Relaxed crystal structures

NaSnBi (P63mc), no spin, relaxed in r2SCAN:
{"group": "P6_3mc", "cell": {"a": 4.449, "c": 11.692}, "sites": [["Sn", "2a", 0, 0, 0], ["Bi", "2b", "1/3", "2/3", 0.1295], ["Na", "2b", "1/3", "2/3", 0.817]]}

NaSnSb (P63mc), relaxed in r2SCAN:
{"group": "P6_3mc", "cell": {"a": 4.317, "c": 11.861}, "sites": [["Sn", "2a", 0, 0, 0], ["Sb", "2b", "1/3", "2/3", 0.124], ["Na", "2b", "1/3", "2/3", 0.8066]]}

Na3Sn3BiSb2 (P63mc), relaxed in r2SCAN:
{"group": "P6_3mc", "cell": {"a": 4.358, "c": 35.463}, "sites": [["Sn", "2a", 0, 0, 0], ["Sn", "2a", 0, 0, 0.1693], ["Sn", "2a", 0, 0, 0.3346], ["Bi", "2b", "1/3", "2/3", 0.0437], ["Sb", "2b", "1/3", "2/3", 0.7103], ["Sb", "2b", "1/3", "2/3", 0.3756], ["Na", "2b", "1/3", "2/3", 0.6062], ["Na", "2b", "1/3", "2/3", 0.2713], ["Na", "2b", "1/3", "2/3", 0.9368]]}

K2NaSn3Bi3 (P63mc), no spin, relaxed in r2SCAN:
{"group": "P6_3mc", "cell": {"a": 4.499, "c": 37.91}, "sites": [["Sn", "2a", 0, 0, 0], ["Sn", "2a", 0, 0, 0.1522], ["Sn", "2a", 0, 0, 0.3262], ["Bi", "2b", "1/3", "2/3", 0.0393], ["Bi", "2b", "1/3", "2/3", 0.6914], ["Bi", "2b", "1/3", "2/3", 0.3651], ["Na", "2b", "1/3", "2/3", 0.5962], ["K", "2b", "1/3", "2/3", 0.2585], ["K", "2b", "1/3", "2/3", 0.9322]]}

KNaSn2Bi2 (P63mc), no spin, relaxed in r2SCAN:
{"group": "P6_3mc", "cell": {"a": 4.486, "c": 24.776}, "sites": [["Sn", "2a", 0, 0, 0], ["Sn", "2a", 0, 0, 0.2336], ["Bi", "2b", "1/3", "2/3", 0.0602], ["Bi", "2b", "1/3", "2/3", 0.7939], ["Na", "2b", "1/3", "2/3", 0.6478], ["K", "2b", "1/3", "2/3", 0.3972]]}

KNaSn2Bi2 (P63mc), relaxed in r2SCAN:
{"group": "P6_3mc", "cell": {"a": 4.486, "c": 24.776}, "sites": [["Sn", "2a", 0, 0, 0], ["Sn", "2a", 0, 0, 0.2336], ["Bi", "2b", "1/3", "2/3", 0.0602], ["Bi", "2b", "1/3", "2/3", 0.7939], ["Na", "2b", "1/3", "2/3", 0.6478], ["K", "2b", "1/3", "2/3", 0.3972]]}
